Relaxed structures: In0.9375Al0.0625As0.3125P0.6875/ZnTe on InAs0.5P0.5(110)

Each layer is strained to the substrate's lattice, and an alloy is one quasirandom cell.

Bulk ZnTe, strained in its (110) plane (ZnTe), relaxed in r2SCAN+rVV10:
{"group": "Imm2", "cell": {"a": 4.233, "b": 4.359, "c": 5.986}, "sites": [["Te", "2b", 0, 0.5, 0.2475], ["Zn", "2a", 0, 0, 0.0025]]}

A superlattice of the two layers (2 Al, 10 As, 30 In, 22 P, 32 Te and 32 Zn atoms), relaxed in r2SCAN:
128
Lattice="8.4655 0 0 0 11.972 0 0 0 34.0474" pbc="T T T"
As 2.118 4.43 0.934
P 6.342 4.484 1.004
P 6.354 10.399 0.967
In 8.446 5.908 1.12
P 2.117 10.309 1.119
In 4.217 11.765 1.099
In 4.243 5.931 1.187
In 0.019 11.783 1.164
In 2.07 2.9 3.046
In 6.393 2.939 3.031
As 4.242 1.43 3.123
P 8.456 1.419 3.133
As 0.1 7.586 3.131
P 4.132 7.582 3.143
Al 2.164 8.984 3.113
In 6.307 8.978 3.084
P 2.118 10.349 5.106
As 2.117 4.439 5.172
As 6.344 4.469 5.171
In 0.013 5.999 5.232
In 4.213 6.027 5.196
P 6.352 10.43 5.189
In 4.222 11.849 5.235
In 0.012 11.873 5.198
P 0.001 1.393 7.286
P 4.232 1.394 7.288
In 2.121 2.846 7.252
In 6.344 2.891 7.289
P 4.24 7.48 7.291
P 8.459 7.481 7.292
In 2.114 8.921 7.266
In 6.354 8.934 7.257
As 2.116 4.449 9.323
P 6.343 4.477 9.321
In 8.436 5.967 9.342
P 6.352 10.435 9.322
In 4.216 11.843 9.338
In 4.253 5.993 9.376
P 2.118 10.349 9.414
In 0.02 11.864 9.37
As 4.244 1.42 11.448
P 8.453 1.412 11.426
In 2.071 2.893 11.419
In 6.392 2.942 11.359
As 0.1 7.571 11.437
P 4.132 7.572 11.418
Al 2.164 8.979 11.382
In 6.309 8.977 11.41
P 2.12 10.358 13.353
As 2.116 4.46 13.514
As 6.344 4.498 13.467
In 4.21 6.043 13.496
P 6.352 10.435 13.507
In 0.017 11.873 13.504
In 0.015 6.016 13.571
In 4.218 11.849 13.578
In 2.114 8.858 15.429
In 2.12 2.809 15.533
In 6.346 2.81 15.476
In 6.353 8.853 15.493
P 0.004 1.387 15.595
P 4.23 1.387 15.641
P 4.23 7.452 15.621
P 0.004 7.455 15.664
Zn 4.233 6.136 17.544
Zn 4.235 0.141 17.601
Zn 8.463 0.144 17.562
Zn 0 6.134 17.577
Te 6.349 4.551 17.732
Te 2.116 10.545 17.725
Te 2.118 4.56 17.764
Te 6.35 10.548 17.768
Te 0.001 1.521 19.839
Te 4.233 7.498 19.836
Te 4.233 1.525 19.861
Zn 2.116 3.051 19.919
Zn 6.351 3.055 19.902
Te 0 7.5 19.855
Zn 2.117 9.031 19.889
Zn 6.349 9.027 19.913
Zn 0.001 0.065 22.032
Zn 4.232 0.062 22.042
Zn 0 6.051 22.044
Zn 4.233 6.054 22.034
Te 2.117 4.525 22.079
Te 6.349 4.522 22.075
Te 2.116 10.504 22.064
Te 6.35 10.507 22.074
Te 0 1.521 24.228
Te 4.233 1.522 24.229
Zn 2.117 3.048 24.249
Te 0 7.515 24.228
Te 4.234 7.514 24.227
Zn 6.349 3.052 24.256
Zn 2.117 9.042 24.255
Zn 6.349 9.041 24.253
Zn 0.001 0.056 26.411
Zn 4.233 0.054 26.405
Te 2.117 4.523 26.416
Te 6.349 4.518 26.437
Zn -0.001 6.048 26.403
Zn 4.234 6.05 26.409
Te 2.117 10.499 26.445
Te 6.349 10.502 26.431
Te 0.002 1.523 28.592
Te 4.232 1.526 28.577
Zn 2.116 3.052 28.586
Zn 6.35 3.051 28.626
Te 0.001 7.516 28.579
Te 4.231 7.514 28.594
Zn 2.116 9.049 28.649
Zn 6.349 9.039 28.618
Zn 4.235 0.051 30.737
Zn 8.462 6.031 30.733
Zn 8.463 0.057 30.767
Te 2.117 4.508 30.766
Te 6.349 4.498 30.821
Zn 4.236 6.035 30.759
Te 6.349 10.499 30.796
Te 2.115 10.498 30.857
Te 4.248 1.545 32.904
Te 8.449 1.547 32.944
Te 4.238 7.561 32.908
Te 8.462 7.562 32.87
Zn 2.12 3.087 32.986
Zn 6.342 3.167 33.126
Zn 6.354 9.128 33.069
Zn 2.113 9.114 33.152
